Relaxed structures: Fm-3m CeO2(111) on Pbam Ca2SnO4(010)

3 cells of CeO2(111) on 2 of Ca2SnO4(010), with [11-2] along [001]; the film is strained by −0.1% and −1.6% in the plane and +1.1% along its normal. The learned potential PET-MAD placed the film on the substrate, for up to three pairs of terminations. DFT then relaxed up to 6 Å on each side of the interface, with the rest of the substrate held and the rest of the film rigid, and the same atoms of each slab alone.

The interface (16 Ca, 18 Ce, 68 O and 8 Sn atoms), relaxed in r2SCAN+rVV10:
110
Lattice="-6.5358 0 0 -3.2679 -5.7479 0 0 0 50.4" pbc="T T F"
O -8.17 -5.042 6.821
O -4.902 -5.042 6.821
Ca -6.535 -3.573 6.824
Ca -3.267 -3.573 6.824
O -4.902 -2.159 7.801
O -1.634 -2.159 7.801
Ca -6.535 -0.454 7.949
Ca -3.267 -0.454 7.949
O -6.537 -4.192 9.269
O -3.269 -4.192 9.269
Sn -8.17 -2.888 9.705
Sn -4.902 -2.888 9.705
O -6.536 -1.583 10.179
O -3.268 -1.583 10.179
Ca -6.536 -5.345 11.462
Ca -3.268 -5.345 11.462
O -8.17 -3.66 11.574
O -4.902 -3.66 11.574
O -4.902 -0.786 12.673
O -1.634 -0.786 12.673
Ca -6.536 -2.471 12.785
Ca -3.268 -2.471 12.785
O -6.536 -4.443 14.068
O -3.268 -4.443 14.068
Sn -4.902 0 14.544
Sn -1.634 0 14.544
O -6.536 -1.305 15.019
O -3.268 -1.305 15.019
Ca -6.536 -3.277 16.302
Ca -3.268 -3.277 16.302
O -8.17 -4.962 16.414
O -4.902 -4.962 16.414
O -4.902 -2.088 17.513
O -1.634 -2.088 17.513
Ca -6.536 -0.403 17.625
Ca -3.268 -0.403 17.625
O -6.536 -4.179 18.908
O -3.268 -4.179 18.908
Sn -4.902 -2.874 19.384
Sn -1.634 -2.874 19.384
O -6.537 -1.566 19.835
O -3.267 -1.575 19.839
Ca -6.538 -5.353 21.073
Ca -3.262 -5.34 21.113
O -8.149 -3.656 21.247
O -4.919 -3.66 21.261
O -4.897 -0.845 22.302
O -1.642 -0.752 22.301
Ca -6.565 -2.478 22.524
Ca -3.241 -2.477 22.48
O -3.195 -4.48 23.579
O -6.603 -4.455 23.778
Sn -4.899 -5.591 24.109
Sn -4.901 -0.012 24.121
O -3.19 -1.309 24.624
O -6.598 -1.108 24.702
O -4.753 -4.526 25.969
O -4.751 -0.035 26.2
O -1.407 -2.405 26.506
Ce -3.494 -2.281 26.841
Ce -6.815 -4.186 27.1
Ce -0.311 -0.443 27.08
O -5.581 -2.313 27.715
O -2.557 -0.408 27.831
O -2.671 -4.215 27.878
O -6.84 -4.179 29.355
O -0.304 -0.47 29.388
O -3.557 -2.287 29.453
Ce -2.501 -4.204 30.174
Ce -5.715 -2.307 30.201
Ce -2.49 -0.425 30.194
O -4.664 -4.242 30.97
O -1.379 -2.32 31.001
O -4.659 -0.376 30.979
O -2.463 -4.229 32.553
O -5.731 -2.313 32.553
O -2.463 -0.398 32.553
Ce -4.644 -4.23 33.347
Ce -1.376 -2.314 33.347
Ce -4.644 -0.398 33.347
O -6.824 -4.231 34.142
O -3.556 -2.315 34.142
O -0.288 -0.399 34.142
O -4.642 -4.229 35.718
O -1.374 -2.313 35.718
O -4.642 -0.398 35.718
Ce -6.822 -4.23 36.513
Ce -3.554 -2.314 36.513
Ce -0.286 -0.398 36.513
O -2.467 -4.231 37.307
O -5.735 -2.315 37.307
O -2.467 -0.399 37.307
O -6.809 -4.231 38.874
O -3.541 -2.315 38.874
O -0.273 -0.399 38.874
Ce -2.452 -4.231 39.661
Ce -5.72 -2.315 39.661
Ce -2.452 -0.399 39.661
O -4.627 -4.232 40.469
O -1.359 -2.316 40.469
O -4.627 -0.4 40.469
O -2.432 -4.232 42.008
O -5.7 -2.316 42.008
O -2.432 -0.4 42.008
Ce -4.611 -4.235 42.814
Ce -1.343 -2.319 42.814
Ce -4.611 -0.403 42.814
O -6.774 -4.234 43.589
O -3.506 -2.318 43.589
O -0.238 -0.402 43.589

The strained slab of Fm-3m CeO2(111) alone (18 Ce and 36 O atoms), relaxed in r2SCAN+rVV10:
54
Lattice="-6.5358 0 0 -3.2679 -5.7479 0 0 0 30.72" pbc="T T F"
O -4.684 -4.238 6.697
O -1.416 -2.322 6.697
O -4.684 -0.406 6.697
Ce -6.845 -4.237 7.476
Ce -3.577 -2.321 7.476
Ce -0.309 -0.405 7.476
O -2.491 -4.237 8.276
O -5.759 -2.321 8.276
O -2.491 -0.406 8.276
O -6.834 -4.238 9.808
O -3.566 -2.322 9.808
O -0.298 -0.406 9.808
Ce -2.476 -4.238 10.614
Ce -5.744 -2.322 10.614
Ce -2.476 -0.406 10.614
O -4.654 -4.237 11.409
O -1.385 -2.322 11.409
O -4.653 -0.406 11.409
O -2.461 -4.238 12.984
O -5.728 -2.322 12.984
O -2.461 -0.406 12.984
Ce -4.641 -4.239 13.779
Ce -1.373 -2.323 13.779
Ce -4.641 -0.407 13.779
O -6.822 -4.239 14.573
O -3.554 -2.323 14.573
O -0.286 -0.407 14.573
O -4.639 -4.238 16.149
O -1.371 -2.322 16.149
O -4.639 -0.406 16.149
Ce -6.82 -4.239 16.944
Ce -3.552 -2.323 16.944
Ce -0.284 -0.407 16.944
O -2.464 -4.239 17.738
O -5.732 -2.323 17.738
O -2.465 -0.407 17.738
O -6.806 -4.239 19.305
O -3.538 -2.323 19.305
O -0.27 -0.407 19.305
Ce -2.45 -4.239 20.092
Ce -5.718 -2.323 20.092
Ce -2.45 -0.407 20.092
O -4.625 -4.241 20.9
O -1.357 -2.325 20.9
O -4.625 -0.409 20.9
O -2.43 -4.24 22.439
O -5.698 -2.325 22.439
O -2.43 -0.408 22.439
Ce -4.608 -4.244 23.245
Ce -1.34 -2.328 23.245
Ce -4.608 -0.412 23.245
O -6.772 -4.242 24.02
O -3.504 -2.326 24.02
O -0.236 -0.41 24.02

The interface (16 Ca, 18 Ce, 68 O and 8 Sn atoms), relaxed in r2SCAN+rVV10:
110
Lattice="-6.5358 0 0 -3.2679 -5.7479 0 0 0 50.4" pbc="T T F"
O -6.536 -4.664 6.552
O -3.268 -4.664 6.552
Sn -4.903 -0.036 7.163
Sn -1.635 -0.036 7.163
O -6.536 -1.327 7.531
O -3.268 -1.327 7.531
Ca -6.536 -3.281 8.733
Ca -3.268 -3.281 8.733
O -8.171 -4.953 8.988
O -4.904 -4.953 8.988
O -4.904 -2.093 9.999
O -1.636 -2.093 9.999
Ca -6.537 -0.406 10.185
Ca -3.269 -0.406 10.185
O -6.536 -4.179 11.431
O -3.268 -4.179 11.431
Sn -4.902 -2.874 11.873
Sn -1.634 -2.874 11.873
O -6.536 -1.569 12.348
O -3.268 -1.569 12.348
Ca -6.536 -5.345 13.632
Ca -3.268 -5.345 13.632
O -8.17 -3.66 13.743
O -4.902 -3.66 13.743
O -4.902 -0.786 14.843
O -1.634 -0.786 14.843
Ca -6.536 -2.471 14.954
Ca -3.268 -2.471 14.954
O -6.536 -4.443 16.238
O -3.268 -4.443 16.238
Sn -4.902 0 16.713
Sn -1.634 0 16.713
O -6.536 -1.305 17.189
O -3.268 -1.305 17.189
Ca -6.536 -3.277 18.472
Ca -3.268 -3.277 18.472
O -8.17 -4.962 18.584
O -4.902 -4.962 18.584
O -4.899 -2.091 19.646
O -1.635 -2.08 19.679
Ca -6.531 -0.397 19.805
Ca -3.272 -0.402 19.783
O -6.537 -4.173 21.062
O -3.265 -4.165 21.064
Sn -4.899 -2.889 21.506
Sn -1.638 -2.864 21.537
O -3.304 -1.567 22.009
O -6.496 -1.55 21.985
Ca -6.524 -5.346 23.307
Ca -3.28 -5.271 23.433
O -8.163 -3.644 23.402
O -4.904 -3.618 23.416
Ca -6.55 -2.264 24.317
O -1.636 -0.764 24.345
Ca -3.273 -2.289 24.5
O -4.938 -0.658 24.784
O -3.051 -3.996 26.254
O -6.238 -2.589 26.5
O -2.946 -0.569 26.726
Ce -5.093 -0.489 27.069
Ce -5.103 -4.352 27.363
Ce -1.854 -2.414 27.473
O -0.639 -0.447 28.043
O -7.409 -4.359 28.108
O -4.085 -2.453 28.177
O -5.141 -4.385 29.656
O -1.825 -2.383 29.69
O -5.104 -0.512 29.757
Ce -7.298 -4.38 30.487
Ce -4.05 -2.402 30.488
Ce -0.719 -0.495 30.494
O -2.944 -4.325 31.27
O -6.204 -2.444 31.282
O -2.918 -0.509 31.295
O -7.275 -4.341 32.855
O -4.007 -2.425 32.855
O -0.739 -0.509 32.855
Ce -2.92 -4.342 33.65
Ce -6.188 -2.426 33.65
Ce -2.92 -0.51 33.65
O -5.1 -4.343 34.445
O -1.832 -2.426 34.445
O -5.1 -0.51 34.445
O -2.918 -4.341 36.021
O -6.186 -2.425 36.021
O -2.918 -0.509 36.021
Ce -5.098 -4.342 36.816
Ce -1.83 -2.426 36.816
Ce -5.098 -0.51 36.816
O -7.279 -4.343 37.61
O -4.011 -2.426 37.61
O -0.743 -0.51 37.61
O -5.085 -4.343 39.177
O -1.817 -2.427 39.177
O -5.085 -0.511 39.177
Ce -7.264 -4.343 39.964
Ce -3.996 -2.427 39.964
Ce -0.728 -0.511 39.964
O -2.903 -4.344 40.772
O -6.171 -2.428 40.772
O -2.903 -0.512 40.772
O -7.244 -4.344 42.311
O -3.976 -2.428 42.311
O -0.708 -0.512 42.311
Ce -2.887 -4.347 43.117
Ce -6.155 -2.431 43.117
Ce -2.887 -0.515 43.117
O -5.05 -4.346 43.892
O -1.782 -2.43 43.892
O -5.05 -0.514 43.892

The interface (16 Ca, 18 Ce, 68 O and 8 Sn atoms), relaxed in r2SCAN+rVV10:
110
Lattice="-6.5358 0 0 -3.2679 -5.7479 0 0 0 50.4" pbc="T T F"
O -4.905 -1.869 6.542
O -1.637 -1.869 6.542
Ca -6.538 -0.511 6.779
Ca -3.27 -0.511 6.779
O -6.536 -4.233 7.847
O -3.268 -4.233 7.847
Sn -8.17 -2.897 8.277
Sn -4.902 -2.897 8.277
O -6.537 -1.609 8.858
O -3.268 -1.609 8.858
Ca -6.535 -5.338 10.099
Ca -3.267 -5.338 10.099
O -8.17 -3.673 10.159
O -4.902 -3.673 10.159
O -4.903 -0.788 11.276
O -1.635 -0.788 11.276
Ca -6.536 -2.471 11.372
Ca -3.268 -2.471 11.372
O -6.536 -4.443 12.656
O -3.268 -4.443 12.656
Sn -4.902 0 13.131
Sn -1.634 0 13.131
O -6.536 -1.305 13.606
O -3.268 -1.305 13.606
Ca -6.536 -3.277 14.89
Ca -3.268 -3.277 14.89
O -8.17 -4.962 15.002
O -4.902 -4.962 15.002
O -4.902 -2.088 16.101
O -1.634 -2.088 16.101
Ca -6.536 -0.403 16.213
Ca -3.268 -0.403 16.213
O -6.536 -4.179 17.496
O -3.268 -4.179 17.496
Sn -4.902 -2.874 17.971
Sn -1.634 -2.874 17.971
O -6.536 -1.569 18.447
O -3.268 -1.569 18.447
Ca -3.273 -5.337 19.745
Ca -6.535 -5.339 19.753
O -8.171 -3.656 19.837
O -4.903 -3.655 19.83
O -4.914 -0.753 20.949
Ca -6.525 -2.454 20.995
Ca -3.282 -2.453 21
O -1.628 -0.812 20.951
O -6.487 -4.485 22.271
O -3.322 -4.47 22.29
Sn -8.18 -5.715 22.839
Sn -1.63 -0.073 22.843
O -3.316 -1.335 23.204
O -6.494 -1.342 23.254
Ca -6.471 -3.365 24.309
Ca -3.343 -3.285 24.362
O -8.181 -4.607 24.558
O -4.899 -4.977 24.701
O -2.932 -2.034 26.325
O -6.186 -3.482 26.533
O -9.457 -5.697 26.734
Ce -5.05 -5.634 27.071
Ce -8.347 -3.749 27.381
Ce -5.079 -1.783 27.446
O -7.125 -5.653 28.034
O -4.028 -3.73 28.131
O -7.385 -1.798 28.156
O -5.067 -5.625 29.746
O -8.334 -3.781 29.667
O -5.079 -1.774 29.674
Ce -7.213 -5.633 30.494
Ce -3.991 -3.762 30.483
Ce -7.276 -1.785 30.479
O -9.416 -5.644 31.29
O -6.166 -3.709 31.276
O -2.898 -1.827 31.268
O -7.235 -5.643 32.851
O -3.967 -3.727 32.851
O -7.235 -1.811 32.851
Ce -9.416 -5.643 33.646
Ce -6.148 -3.727 33.646
Ce -2.88 -1.811 33.646
O -5.061 -5.644 34.441
O -8.329 -3.728 34.441
O -5.061 -1.812 34.441
O -9.414 -5.643 36.017
O -6.146 -3.727 36.017
O -2.878 -1.811 36.017
Ce -5.059 -5.643 36.812
Ce -8.326 -3.727 36.812
Ce -5.059 -1.811 36.812
O -7.239 -5.644 37.606
O -3.971 -3.728 37.606
O -7.239 -1.812 37.606
O -5.045 -5.644 39.173
O -8.313 -3.728 39.173
O -5.045 -1.812 39.173
Ce -7.224 -5.644 39.96
Ce -3.956 -3.728 39.96
Ce -7.224 -1.812 39.96
O -9.399 -5.645 40.768
O -6.131 -3.729 40.768
O -2.864 -1.813 40.768
O -7.204 -5.645 42.307
O -3.936 -3.729 42.307
O -7.204 -1.813 42.307
Ce -9.383 -5.648 43.112
Ce -6.115 -3.732 43.112
Ce -2.847 -1.816 43.112
O -5.011 -5.647 43.888
O -8.278 -3.731 43.888
O -5.011 -1.815 43.888
